Relaxed crystal structures

LaPd2H2 (P6/mmm), relaxed in r2SCAN:
{"group": "P6/mmm", "cell": {"a": 4.726, "c": 3.632}, "sites": [["La", "1a", 0, 0, 0], ["Pd", "2d", "1/3", "2/3", 0.5], ["H", "2c", "1/3", "2/3", 0]]}

PdH (Fm-3m), relaxed in PBEsol:
{"group": "Fm-3m", "cell": {"a": 4.072}, "sites": [["Pd", "4a", 0, 0, 0], ["H", "4b", 0.5, 0.5, 0.5]]}

Pd3H4 (Pm-3m), relaxed in r2SCAN:
{"group": "Pm-3m", "cell": {"a": 3.948}, "sites": [["Pd", "3c", 0, 0.5, 0.5], ["H", "1b", 0.5, 0.5, 0.5], ["H", "3d", 0.5, 0, 0]]}

PdH (P63/mmc), relaxed in r2SCAN:
{"group": "P6_3/mmc", "cell": {"a": 2.886, "c": 4.804}, "sites": [["Pd", "2c", "1/3", "2/3", 0.25], ["H", "2a", 0, 0, 0]]}

PdH2 (Fm-3m), relaxed in r2SCAN:
{"group": "Fm-3m", "cell": {"a": 4.445}, "sites": [["Pd", "4a", 0, 0, 0], ["H", "8c", 0.25, 0.25, 0.25]]}

PdH (F-43m), relaxed in r2SCAN:
{"group": "F-43m", "cell": {"a": 4.215}, "sites": [["Pd", "4a", 0, 0, 0], ["H", "4c", 0.25, 0.25, 0.25]]}

LaPd3H4 (Pm-3m), relaxed in r2SCAN:
{"group": "Pm-3m", "cell": {"a": 4.473}, "sites": [["La", "1a", 0, 0, 0], ["Pd", "3c", 0, 0.5, 0.5], ["H", "1b", 0.5, 0.5, 0.5], ["H", "3d", 0.5, 0, 0]]}

Pd4H3 (Pm-3m), relaxed in r2SCAN:
{"group": "Pm-3m", "cell": {"a": 4.07}, "sites": [["Pd", "1a", 0, 0, 0], ["Pd", "3c", 0, 0.5, 0.5], ["H", "3d", 0.5, 0, 0]]}

LaH (Fm-3m), relaxed in PBEsol:
{"group": "Fm-3m", "cell": {"a": 5.172}, "sites": [["La", "4a", 0, 0, 0], ["H", "4b", 0.5, 0.5, 0.5]]}

Pd3H2 (P-3m1), relaxed in r2SCAN:
{"group": "P-3m1", "cell": {"a": 2.871, "c": 7.024}, "sites": [["Pd", "1a", 0, 0, 0], ["Pd", "2d", "1/3", "2/3", 0.3353], ["H", "2d", "1/3", "2/3", 0.8005]]}

Pd4H3 (R-3m), relaxed in PBEsol:
{"group": "R-3m", "cell": {"a": 2.854, "c": 27.863}, "sites": [["Pd", "6c", 0, 0, 0.3752], ["Pd", "6c", 0, 0, 0.1259], ["H", "3a", 0, 0, 0], ["H", "6c", 0, 0, 0.2407]]}

Pd4H3 (R-3m), relaxed in r2SCAN:
{"group": "R-3m", "cell": {"a": 2.893, "c": 28.127}, "sites": [["Pd", "6c", 0, 0, 0.3747], ["Pd", "6c", 0, 0, 0.1255], ["H", "3a", 0, 0, 0], ["H", "6c", 0, 0, 0.2376]]}
